Relaxed structures: LiVTiSe4

Films of LiVTiSe4 with (010) faces were cut to different thicknesses. Each has the bulk's composition, and bare surfaces. Indices refer to the conventional cell of the ordered crystal (Cm). The in-plane lattice was held at the bulk's, and all atoms relaxed.

The (010) surface of LiVTiSe4 (Cm), 3.5 Å film, spin-polarized, relaxed in PBEsol:
14
Lattice="12.7992 -0.0022 0 -0.1231 6.0539 0 0 0 14.734" pbc="T T F"
Se 1.877 0.9 6.109
Se 4.529 3.878 6.116
Se 10.874 4.076 6.074
Se 8.23 0.911 6.168
V 3.143 2.443 7.366
Li 6.37 2.445 7.37
Ti 9.649 2.441 7.376
Li -0.091 5.473 7.364
Ti 3.188 5.469 7.358
V 9.481 5.469 7.368
Se 10.99 0.85 8.618
Se 1.769 3.939 8.566
Se 8.215 3.925 8.625
Se 4.536 1.051 8.66

The (010) surface of LiVTiSe4 (Cm), 5.2 Å film, spin-polarized, relaxed in PBEsol:
21
Lattice="12.7992 -0.0022 0 -0.1231 6.0539 0 0 0 16.468" pbc="T T F"
Se 8.38 0.977 6.2
Se 4.257 3.811 6.184
Se 2.01 0.111 6.313
Se 10.868 4.888 6.345
Li 6.366 2.435 6.676
Ti 9.593 2.917 6.866
V 3.171 1.96 7.071
Se 4.996 0.806 8.234
Se 11.286 1.781 8.234
Se 1.419 3.104 8.234
Se 7.827 4.065 8.234
Ti 3.142 4.998 8.234
Li -0.071 5.513 8.234
V 9.548 5.9 8.234
V 3.171 1.96 9.397
Ti 9.593 2.917 9.602
Li 6.366 2.435 9.792
Se 10.868 4.888 10.123
Se 2.01 0.111 10.155
Se 8.38 0.977 10.268
Se 4.257 3.811 10.284

The (010) surface of LiVTiSe4 (Cm), 6.9 Å film, spin-polarized, relaxed in PBEsol:
28
Lattice="12.7992 -0.0022 0 -0.1231 6.0539 0 0 0 18.2019" pbc="T T F"
Se 2.117 0.583 6.135
Se 8.342 0.733 6.091
Se 4.383 4.052 6.149
Se 10.705 4.47 6.084
Li 6.407 2.342 6.777
Ti 9.595 2.555 6.946
V 3.177 2.349 7.161
Li -0.108 5.483 7.428
Ti 3.179 5.269 7.975
V 9.467 5.627 8.026
Se 11.224 1.448 8.334
Se 1.503 3.455 8.382
Se 8.009 3.541 8.43
Se 4.763 1.364 8.522
Se 11.101 4.39 9.68
Se 7.964 0.427 9.819
Se 1.671 0.515 9.772
Se 4.763 4.476 9.867
Ti 9.64 2.241 10.227
V 3.129 2.601 10.176
Li 6.353 2.455 10.774
V 9.515 5.374 11.041
Ti 3.134 5.583 11.256
Li -0.054 5.37 11.425
Se 10.844 1.024 12.053
Se 4.367 1.444 12.118
Se 8.455 3.609 12.067
Se 1.881 3.761 12.111

The (010) surface of LiVTiSe4 (Cm), 8.7 Å film, spin-polarized, relaxed in PBEsol:
35
Lattice="12.7992 -0.0022 0 -0.1231 6.0539 0 0 0 19.9359" pbc="T T F"
Se 8.331 0.869 6.116
Se 4.197 3.913 6.147
Se 10.897 4.669 6.219
Se 1.999 0.377 6.295
Li 6.381 2.469 6.679
Ti 9.66 2.72 6.856
V 3.14 2.156 7.168
Li 12.632 5.424 7.99
V 9.508 5.816 7.998
Se 11.286 1.643 8.249
Ti 3.126 5.169 8.203
Se 4.867 1.125 8.342
Se 8.01 3.766 8.252
Se 1.476 3.214 8.378
Se 1.751 0.157 9.968
Se 8.142 0.538 9.968
V 3.203 2.261 9.968
Li 6.504 2.483 9.968
Ti 9.633 2.494 9.968
Se 4.678 4.277 9.968
Se 10.866 4.763 9.968
Se 4.867 1.125 11.594
Se 1.476 3.214 11.558
Se 11.286 1.643 11.687
Se 8.01 3.766 11.684
Ti 3.126 5.169 11.733
Li 12.632 5.424 11.946
V 9.508 5.816 11.938
V 3.14 2.156 12.768
Ti 9.66 2.72 13.08
Li 6.381 2.469 13.256
Se 1.999 0.377 13.641
Se 10.897 4.669 13.717
Se 8.331 0.869 13.819
Se 4.197 3.913 13.789
